Relaxed point defects in Ag2GeTe2Se (Cmc21)

Each is one defect in a periodic cell, named by the atoms that it adds and removes. Nearby atoms may have rearranged, and its site needn't be the most stable one. Unless it was free, the lattice is the bulk crystal's, which may come from another functional.

One interstitial Ni atom (Ag16Ge8NiSe8Te16, charge +4), relaxed in r2SCAN+rVV10:
49
Lattice="0 -7.4781 7.0229 0 -7.4781 -7.0229 13.1631 0 0" pbc="T T T"
Se 6.586 -6.407 -4.488
Te 4.464 -9.805 -4.422
Te 8.748 -9.805 -4.355
Te 2.205 -6.075 -4.326
Te 10.952 -6.064 -4.288
Ge 0.002 -4.956 -3.611
Ag 1.873 -8.677 -3.528
Ag 11.33 -8.664 -3.509
Ag 4.656 -4.903 -3.464
Ag 8.501 -4.859 -3.5
Ge 6.584 -8.598 -3.36
Se 13.152 -4.904 -1.07
Se 0.01 -12.398 -1.043
Se 6.588 -1.08 -0.992
Se 6.602 -8.503 -0.869
Te 2.096 -1.447 -0.876
Te 11.048 -1.419 -0.879
Te 2.177 -8.972 -0.844
Te 11.001 -8.967 -0.821
Te 4.378 -5.146 -0.757
Te 8.749 -5.094 -0.783
Te 4.416 -12.59 -0.69
Te 8.76 -12.641 -0.727
Ge 0.012 -10.158 -0.117
Ag 1.938 -6.35 -0.068
Ag 11.158 -6.339 -0.102
Ge 13.143 -2.673 -0.105
Ag 4.539 -2.499 -0.142
Ag 8.644 -2.468 -0.06
Ag 1.991 -13.815 -0.006
Ge 6.582 -13.804 -0.026
Ag 11.203 -13.805 0.028
Ag 8.557 -10.029 0.036
Ge 6.577 -6.199 0.024
Ag 4.63 -9.967 0.068
Se 0.018 -10.203 2.419
Se 0.006 -2.71 2.427
Se 6.568 -6.097 2.577
Te 11.057 -6.133 2.64
Te 8.7 -9.697 2.736
Te 2.125 -6.11 2.662
Te 4.436 -9.744 2.776
Ni 6.603 -3.522 3.112
Ag 1.922 -8.708 3.433
Ag 11.249 -8.742 3.428
Ge 6.565 -8.485 3.507
Ge 13.16 -4.918 3.462
Ag 8.774 -4.964 3.568
Ag 4.396 -4.904 3.603

One interstitial Ni atom (Ag16Ge8NiSe8Te16), loosely relaxed in r2SCAN+rVV10:
49
Lattice="0 -7.4781 7.0229 0 -7.4781 -7.0229 13.1631 0 0" pbc="T T T"
Ni 5.831 -7.866 -5.871
Te 2.138 -5.97 -4.426
Te 4.498 -9.524 -4.346
Se 6.545 -6.388 -4.263
Te 11.078 -6.135 -4.259
Te 8.726 -9.853 -4.229
Ag 8.677 -4.909 -3.65
Ge 0.004 -4.821 -3.621
Ag 11.214 -8.796 -3.505
Ag 1.93 -8.558 -3.537
Ge 6.688 -8.567 -3.347
Ag 4.51 -5.066 -3.27
Te 4.474 -12.542 -1.145
Se 0.034 -4.854 -1.086
Se 13.129 -12.371 -1.047
Te 8.692 -5.256 -0.887
Te 2.124 -8.962 -0.845
Te 11.061 -8.852 -0.77
Se 6.575 -8.681 -0.827
Te 11.041 -1.479 -0.761
Te 8.741 -12.621 -0.708
Te 2.178 -1.412 -0.741
Te 4.414 -5.209 -0.559
Ge 6.53 -13.764 -0.267
Ag 2.132 -13.647 -0.156
Ge 13.147 -10.132 -0.081
Ge 0.042 -2.64 -0.078
Ag 4.709 -2.51 -0.103
Ag 11.175 -13.819 0.034
Ag 8.677 -9.987 0.044
Ag 1.887 -6.383 0.023
Ge 6.596 -6.415 0.004
Ag 11.19 -6.198 -0.013
Ag 4.529 -10.085 0.056
Ag 8.648 -2.699 0.076
Se 13.088 -10.065 2.46
Se 6.523 -6.397 2.499
Se 0.062 -2.649 2.451
Te 2.065 -6.116 2.733
Te 10.979 -6.026 2.708
Te 4.365 -9.97 2.769
Te 8.677 -9.736 2.765
Ag 4.49 -4.753 3.115
Ge 6.455 -8.672 3.432
Ge 13.122 -4.87 3.445
Ag 1.983 -8.754 3.539
Ag 11.131 -8.63 3.546
Ag 8.508 -5.011 3.588
Se 6.761 -8.618 5.937

One interstitial Ni atom (Ag16Ge8NiSe8Te16, charge +1, atomic moments summing to 0.9 μB), relaxed in r2SCAN+rVV10:
49
Lattice="0 -7.4781 7.0229 0 -7.4781 -7.0229 13.1631 0 0" pbc="T T T"
Ni 2.994 -8.153 -5.656
Se 6.804 -6.282 -4.61
Te 8.658 -9.845 -4.277
Te 4.429 -9.65 -4.29
Te 11.066 -6.04 -4.305
Te 2.409 -6.139 -4.223
Ge 0.109 -4.96 -3.664
Ge 6.63 -8.465 -3.577
Ag 11.03 -8.639 -3.474
Ag 4.904 -4.893 -3.476
Ag 8.706 -4.762 -3.451
Ag 1.722 -8.799 -3.386
Se 13.126 -4.89 -1.114
Se 13.154 -12.339 -1.003
Se 6.595 -8.516 -1.037
Te 8.743 -12.61 -0.795
Te 4.495 -12.545 -0.818
Te 4.468 -5.128 -0.78
Te 2.022 -1.399 -0.825
Te 11.002 -1.424 -0.78
Te 2.154 -8.901 -0.738
Te 11.047 -8.898 -0.743
Te 8.746 -5.095 -0.744
Ge 6.603 -13.796 -0.106
Ag 8.554 -9.977 -0.052
Ag 1.974 -6.236 -0.082
Ge 13.072 -2.709 -0.057
Ag 11.153 -13.761 0.006
Ag 2.033 -13.603 0.012
Ge 0.011 -10.103 -0.035
Ag 4.657 -9.941 0.041
Ge 6.613 -6.305 -0.042
Ag 4.495 -2.515 -0.014
Ag 8.531 -2.445 0.017
Ag 11.172 -6.271 0.052
Se 0.131 -10.155 2.475
Se 6.548 -6.284 2.49
Se 12.982 -2.647 2.484
Te 2.109 -5.946 2.649
Te 8.725 -9.66 2.663
Te 4.478 -9.78 2.766
Te 11.057 -6.185 2.791
Ag 2.081 -8.555 3.412
Ag 11.285 -8.842 3.533
Ge 6.589 -8.516 3.458
Ag 8.635 -5.023 3.503
Ag 4.522 -4.896 3.472
Ge 13.118 -4.859 3.474
Se 6.537 -8.561 5.98

One interstitial Zn atom (Ag16Ge8Se8Te16Zn), loosely relaxed in r2SCAN+rVV10:
49
Lattice="0 -7.4781 7.0229 0 -7.4781 -7.0229 13.1631 0 0" pbc="T T T"
Se 6.55 -5.786 -4.894
Te 8.525 -9.379 -4.417
Te 2.05 -6.148 -4.373
Te 4.609 -9.537 -4.338
Te 11.068 -6.233 -4.32
Ag 11.075 -8.945 -3.55
Ag 2.083 -8.84 -3.611
Ge 13.122 -4.887 -3.633
Ag 4.378 -5.062 -3.477
Ag 8.745 -5.073 -3.533
Ge 6.526 -8.079 -3.181
Te 8.733 -12.657 -1.074
Se 13.115 -12.43 -1.071
Se 0.006 -4.939 -1.094
Te 4.351 -12.651 -1.006
Te 2.06 -8.951 -0.862
Se 6.584 -1.105 -0.947
Te 11.036 -8.938 -0.809
Te 4.486 -5.375 -0.761
Te 8.649 -5.42 -0.817
Te 2.154 -1.552 -0.78
Te 10.969 -1.554 -0.772
Se 6.563 -8.975 -0.633
Ge 6.549 -13.708 -0.225
Ag 1.987 -13.843 -0.091
Ag 11.069 -13.833 -0.052
Ge 13.132 -10.2 -0.102
Ge 13.144 -2.719 -0.107
Ag 1.969 -6.34 0.004
Ag 11.194 -6.301 -0.014
Ag 8.536 -2.818 0.026
Ag 4.635 -2.739 0.03
Ge 6.563 -6.661 0.051
Ag 4.277 -10.181 0.169
Ag 8.825 -10.23 0.172
Zn 6.535 -10.89 1.43
Se 13.141 -10.128 2.415
Se 0 -2.661 2.431
Se 6.643 -6.295 2.525
Te 2.166 -6.007 2.699
Te 10.997 -6.034 2.689
Te 4.417 -9.766 2.945
Te 8.708 -9.772 2.929
Ag 8.639 -4.53 3.237
Ag 4.665 -4.693 3.323
Ge 13.158 -4.883 3.401
Ag 1.774 -8.573 3.572
Ag 11.33 -8.601 3.574
Ge 6.567 -8.461 3.618

One interstitial Zn atom (Ag32Ge16Se16Te32Zn, charge +2), relaxed in r2SCAN+rVV10:
97
Lattice="0 -14.9563 0 -13.1631 -7.4781 0 0 -7.4781 -14.0459" pbc="T T T"
Ag -11.138 -28.672 -13.998
Ag -8.519 -24.969 -14.015
Ag -4.537 -24.894 -14.03
Ag -1.994 -21.177 -14.022
Ag -11.214 -21.136 -14.016
Ag -4.56 -17.429 -14.022
Se -6.555 -21.302 -11.567
Se -0.051 -17.595 -11.567
Se -6.575 -13.867 -11.632
Se -0.016 -10.082 -11.598
Te -8.701 -24.731 -11.299
Te -11.036 -21.052 -11.294
Te -2.101 -21.082 -11.287
Te -8.663 -17.389 -11.319
Te -4.427 -17.307 -11.295
Te -10.953 -13.465 -11.277
Te -2.114 -13.53 -11.35
Te -4.455 -9.857 -11.303
Ag -11.067 -16.144 -10.912
Ge -13.149 -27.319 -10.598
Ge -6.556 -23.54 -10.601
Ge -13.155 -19.799 -10.618
Ge -6.573 -16.101 -10.633
Ag -4.586 -12.502 -10.552
Ag -11.205 -23.699 -10.547
Ag -8.578 -20.016 -10.488
Ag -4.537 -19.94 -10.535
Ag -2.005 -16.137 -10.527
Ag -8.444 -12.392 -10.548
Ag -2.022 -8.762 -10.517
Se -6.594 -16.084 -8.091
Se -0.019 -12.344 -8.085
Se -6.598 -8.587 -8.08
Se -0.001 -4.884 -8.051
Te -11.141 -16.363 -7.994
Te -11.045 -23.859 -7.817
Te -8.738 -20.088 -7.772
Te -4.479 -20.065 -7.8
Te -2.139 -16.357 -7.806
Te -8.682 -12.608 -7.835
Te -4.439 -12.608 -7.824
Te -2.187 -8.886 -7.798
Ge -6.588 -21.305 -7.099
Ag -11.196 -21.218 -7.092
Ge -0.012 -17.578 -7.109
Ge -6.551 -13.837 -7.145
Ge -0.089 -10.126 -7.084
Ag -2.043 -6.241 -7.068
Ag -8.589 -17.45 -7.012
Ag -4.602 -17.425 -7.017
Ag -2.003 -13.729 -7.015
Ag -11.121 -13.627 -6.972
Ag -8.588 -9.977 -7.033
Ag -4.643 -9.978 -7.006
Zn -10.217 -15.722 -5.628
Se -6.603 -13.865 -4.606
Se -6.528 -6.357 -4.571
Se -0.009 -2.669 -4.575
Se -13.134 -17.574 -4.545
Te -11.111 -21.119 -4.354
Te -4.447 -17.312 -4.294
Te -2.139 -13.523 -4.288
Te -4.478 -9.895 -4.285
Te -8.719 -9.75 -4.312
Te -2.154 -6.156 -4.333
Te -8.678 -17.386 -4.198
Te -10.904 -13.477 -4.154
Ge -6.562 -8.592 -3.58
Ge -0.079 -4.899 -3.599
Ag -8.659 -20.207 -3.54
Ge -13.161 -19.83 -3.539
Ag -1.968 -16.177 -3.547
Ge -6.517 -16.036 -3.53
Ag -4.63 -12.523 -3.467
Ag -11.212 -8.766 -3.462
Ag -2.032 -8.786 -3.533
Ag -4.544 -4.973 -3.487
Ag -8.306 -12.285 -3.402
Ag -11.265 -16.18 -3.285
Se -6.547 -8.597 -1.062
Se -0.019 -4.858 -1.086
Se -13.136 -19.835 -1.025
Se -6.561 -16.082 -1.02
Te -8.722 -20.084 -0.823
Te -2.119 -16.321 -0.815
Te -11.019 -8.875 -0.753
Te -2.121 -8.881 -0.802
Te -4.454 -5.11 -0.761
Te -8.719 -12.624 -0.743
Te -4.455 -12.605 -0.746
Te -11.023 -16.35 -0.609
Ge -6.581 -6.345 -0.112
Ge -0.004 -2.598 -0.1
Ge -6.576 -13.826 -0.045
Ge -0.02 -10.116 -0.042
Ag -8.541 -9.968 -0.018
Ag -2.004 -6.249 -0.034

One interstitial C atom (Ag16CGe8Se8Te16, charge +2), loosely relaxed in r2SCAN+rVV10:
49
Lattice="0 -7.4781 7.0229 0 -7.4781 -7.0229 13.1631 0 0" pbc="T T T"
Te 2.222 -6.113 -4.821
Se 6.614 -6.353 -4.584
Te 10.991 -5.999 -4.417
Te 4.483 -9.764 -4.341
Te 8.748 -9.785 -4.304
Se 0.086 -9.855 -4.123
Ge 0.104 -4.943 -4.007
Ge 6.619 -8.582 -3.598
Ag 4.534 -5.051 -3.568
Ag 8.535 -4.834 -3.578
Ag 11.046 -8.512 -3.383
Ag 2.272 -8.394 -3.356
Se 12.922 -4.985 -1.575
Se 6.53 -8.661 -1.065
Se 0.084 -12.262 -0.979
Te 4.452 -12.667 -0.916
Te 8.674 -5.18 -0.863
Te 8.688 -12.611 -0.814
Te 4.382 -5.281 -0.834
Te 2.103 -2.157 -0.755
Te 10.998 -8.856 -0.677
Te 10.995 -1.486 -0.716
Ag 2.091 -14.086 -0.602
Te 2.172 -8.608 -0.647
C 0.819 -3.91 -0.39
Ge 6.583 -13.846 -0.091
Ag 11.153 -13.758 -0.13
Ge 0.038 -9.962 -0.051
Ge 6.567 -6.436 -0.12
Ag 4.488 -10.064 0.006
Ag 8.53 -9.998 0.032
Ag 4.839 -2.72 0.017
Ag 8.461 -2.567 0.009
Ag 11.09 -6.215 0.106
Ag 1.655 -5.972 0.055
Ge 12.917 -2.57 0.552
Se 0.161 -10.056 2.428
Se 6.607 -6.369 2.397
Te 8.807 -9.685 2.747
Te 4.47 -9.835 2.762
Te 2.122 -6 2.785
Te 11.077 -6.004 2.814
Ge 6.605 -8.584 3.406
Ag 4.695 -4.905 3.404
Ag 8.555 -4.936 3.494
Ag 11.339 -8.69 3.569
Ge 13.16 -4.74 3.58
Ag 2.15 -8.566 3.743
Se 6.56 -8.575 5.937

One interstitial C atom (Ag16CGe8Se8Te16), loosely relaxed in r2SCAN+rVV10:
49
Lattice="0 -7.4781 7.0229 0 -7.4781 -7.0229 13.1631 0 0" pbc="T T T"
Ge 6.671 -8.494 -4.814
Se 0.009 -10.104 -4.536
Se 6.447 -6.09 -4.423
Te 2.082 -6.031 -4.299
Te 11.027 -6.01 -4.268
Te 4.474 -9.739 -4.242
Te 8.821 -9.53 -3.907
Ge 13.149 -4.785 -3.553
Ag 1.947 -8.648 -3.451
Ag 8.642 -4.77 -3.541
Ag 11.508 -8.518 -3.283
Ag 4.354 -4.895 -3.233
Se 6.31 -8.519 -1.172
Se 7.181 -1.764 -1.099
Se 12.966 -12.341 -0.985
Se 0.004 -4.855 -1.015
Te 8.469 -12.764 -0.949
Te 8.663 -5.389 -0.865
Te 4.262 -12.594 -0.8
Te 2.159 -9.005 -0.748
Te 11.004 -1.488 -0.728
Te 2.18 -1.399 -0.727
Te 10.957 -8.888 -0.642
Te 4.413 -5.068 -0.527
Ag 8.237 -10.068 -0.341
Ge 0.043 -2.613 -0.055
Ag 10.877 -13.754 0.014
Ag 1.824 -13.712 -0.009
Ge 13.112 -10.099 -0.046
Ge 6.508 -6.508 -0.019
Ag 1.965 -6.362 -0.032
Ag 4.853 -2.424 0.025
Ag 11.188 -6.212 0.091
Ge 6.33 -13.704 0.156
Ag 4.732 -10.042 0.151
C 6.451 -0.728 0.242
Ag 9.273 -3.229 0.695
Te 8.695 -9.741 2.438
Se 0.018 -10.04 2.507
Se 6.554 -6.376 2.521
Te 2.077 -5.992 2.717
Te 10.984 -6.088 2.825
Te 4.431 -9.791 2.861
Ag 8.537 -4.806 3.301
Ge 6.629 -8.625 3.444
Ag 11.071 -8.79 3.545
Ag 4.59 -4.928 3.499
Ge 13.107 -4.84 3.501
Ag 1.987 -8.598 3.577

One interstitial C atom (Ag16CGe8Se8Te16, charge -2), loosely relaxed in r2SCAN+rVV10:
49
Lattice="0 -7.4781 7.0229 0 -7.4781 -7.0229 13.1631 0 0" pbc="T T T"
Ge 6.583 -8.456 -4.644
Se 0.026 -10.101 -4.519
Se 6.518 -6.034 -4.5
Te 2.1 -5.97 -4.32
Te 10.988 -5.992 -4.333
Te 4.363 -9.694 -4.146
Te 8.785 -9.535 -3.845
Ge 13.119 -4.808 -3.583
Ag 4.458 -4.658 -3.488
Ag 8.666 -4.526 -3.536
Ag 1.887 -8.525 -3.367
Ag 11.463 -8.492 -3.327
Se 6.343 -8.437 -1.213
Te 8.478 -12.791 -1.032
Se 13.058 -12.411 -0.98
Se 0.012 -4.905 -1.027
Te 8.804 -5.45 -0.939
Te 4.357 -12.601 -0.806
Te 4.386 -5.032 -0.769
Te 2.132 -1.462 -0.81
Te 2.174 -9.067 -0.698
Te 10.941 -9.047 -0.694
Se 7.153 -2.155 -0.732
Te 10.967 -1.543 -0.685
Ag 8.143 -10.156 -0.206
Ag 10.901 -13.777 -0.071
Ge 6.522 -6.37 -0.122
Ag 1.954 -13.79 -0.028
Ge 13.122 -10.162 -0.03
Ag 2.037 -6.393 -0.031
Ge 0.014 -2.655 -0.036
Ge 6.398 -13.881 0.07
Ag 11.283 -6.412 0.108
Ag 4.764 -2.486 0.148
Ag 4.844 -10.039 0.152
C 6.449 -0.873 0.399
Ag 9.16 -3.283 0.73
Se 6.539 -6.135 2.256
Se 13.096 -10.046 2.522
Te 8.463 -9.494 2.517
Te 2.088 -6.035 2.719
Te 4.534 -9.517 2.806
Te 11.041 -6.212 2.849
Ag 8.648 -4.801 3.115
Ag 1.988 -8.692 3.483
Ag 4.572 -4.925 3.472
Ge 13.121 -4.863 3.489
Ag 10.919 -8.949 3.592
Ge 6.577 -8.123 3.891

One interstitial C atom (Ag16CGe8Se8Te16, charge -1, atomic moments summing to 0.7 μB), loosely relaxed in r2SCAN+rVV10:
49
Lattice="0 -7.4781 7.0229 0 -7.4781 -7.0229 13.1631 0 0" pbc="T T T"
Ge 6.596 -8.512 -4.968
Se 0.055 -10.102 -4.503
Se 6.436 -6.128 -4.468
Te 11.021 -6.056 -4.311
Te 2.085 -5.997 -4.261
Te 4.486 -9.772 -4.162
Te 8.757 -9.504 -3.992
Ag 8.609 -4.83 -3.555
Ge 13.11 -4.804 -3.541
Ag 2.03 -8.606 -3.42
Ag 11.458 -8.584 -3.337
Ag 4.434 -4.883 -3.244
Se 6.284 -8.54 -1.163
Se 7.487 -1.543 -1.178
Te 8.465 -12.717 -0.994
Se 12.986 -12.361 -0.965
Se 0.029 -4.851 -1.017
Te 8.695 -5.5 -0.873
Te 4.274 -12.504 -0.759
Te 2.131 -9.021 -0.709
Te 10.954 -8.873 -0.678
Te 10.87 -1.552 -0.676
Te 2.06 -1.378 -0.743
Te 4.495 -4.996 -0.517
Ag 8.255 -10.063 -0.319
Ag 2.08 -6.344 -0.106
Ag 10.862 -13.789 -0.047
Ag 1.883 -13.703 0.032
Ge 13.079 -10.105 -0.025
Ge 6.501 -6.543 0.018
Ge 13.106 -2.602 -0.034
Ag 4.65 -2.249 -0.004
Ge 6.341 -13.729 0.092
Ag 11.262 -6.224 0.144
C 6.329 -0.738 0.11
Ag 4.703 -9.967 0.27
Ag 9.13 -3.386 0.717
Te 8.712 -9.801 2.431
Se 0.006 -10.049 2.52
Se 6.594 -6.421 2.548
Te 2.109 -5.952 2.661
Te 11.034 -6.132 2.87
Te 4.435 -9.738 2.97
Ag 8.593 -4.769 3.205
Ge 6.692 -8.676 3.531
Ag 4.622 -4.975 3.547
Ge 13.142 -4.84 3.527
Ag 11.063 -8.842 3.609
Ag 1.944 -8.509 3.567

One interstitial C atom (Ag16CGe8Se8Te16, charge +1, atomic moments summing to 0.7 μB), loosely relaxed in r2SCAN+rVV10:
49
Lattice="0 -7.4781 7.0229 0 -7.4781 -7.0229 13.1631 0 0" pbc="T T T"
Se 6.577 -6.282 -4.518
Te 4.419 -9.678 -4.269
Te 8.762 -9.606 -4.302
Te 2.066 -5.843 -4.339
Te 11.08 -5.871 -4.248
Ag 1.839 -8.496 -3.722
Ag 11.387 -8.525 -3.676
Ge 6.575 -8.506 -3.575
Ag 8.586 -4.909 -3.462
Ag 4.55 -4.978 -3.43
Ge 0.008 -4.585 -3.415
C 13.162 -4.425 -1.399
Se 13.158 -12.349 -1.085
Te 2.162 -9.12 -1.028
Te 10.989 -9.119 -0.995
Se 6.582 -8.593 -1.036
Se 6.599 -1.152 -1.001
Te 2.136 -1.462 -0.908
Te 11.045 -1.393 -0.851
Te 8.734 -12.693 -0.751
Te 4.425 -12.689 -0.704
Se -0.001 -6.091 -0.737
Te 4.434 -5.165 -0.705
Te 8.721 -5.181 -0.744
Ge 13.156 -2.766 -0.371
Ge -0.001 -10.139 -0.071
Ge 6.58 -13.868 -0.033
Ag 1.917 -13.839 -0.023
Ag 8.528 -10.056 0.015
Ag 4.628 -10.024 0.027
Ge 6.574 -6.371 -0.029
Ag 4.568 -2.51 0.034
Ag 8.651 -2.54 0.011
Ag 11.241 -13.761 0.074
Ag 2.381 -6.785 0.288
Ag 10.785 -6.757 0.287
Se 0.01 -2.662 2.239
Se 13.146 -9.903 2.416
Se 6.602 -6.315 2.5
Te 8.684 -9.768 2.728
Te 4.474 -9.822 2.755
Te 2.239 -5.9 2.846
Te 10.915 -5.915 2.864
Ag 2.066 -8.576 3.378
Ag 11.103 -8.577 3.436
Ge 13.158 -4.795 3.385
Ge 6.562 -8.548 3.484
Ag 4.744 -4.787 3.629
Ag 8.451 -4.705 3.583
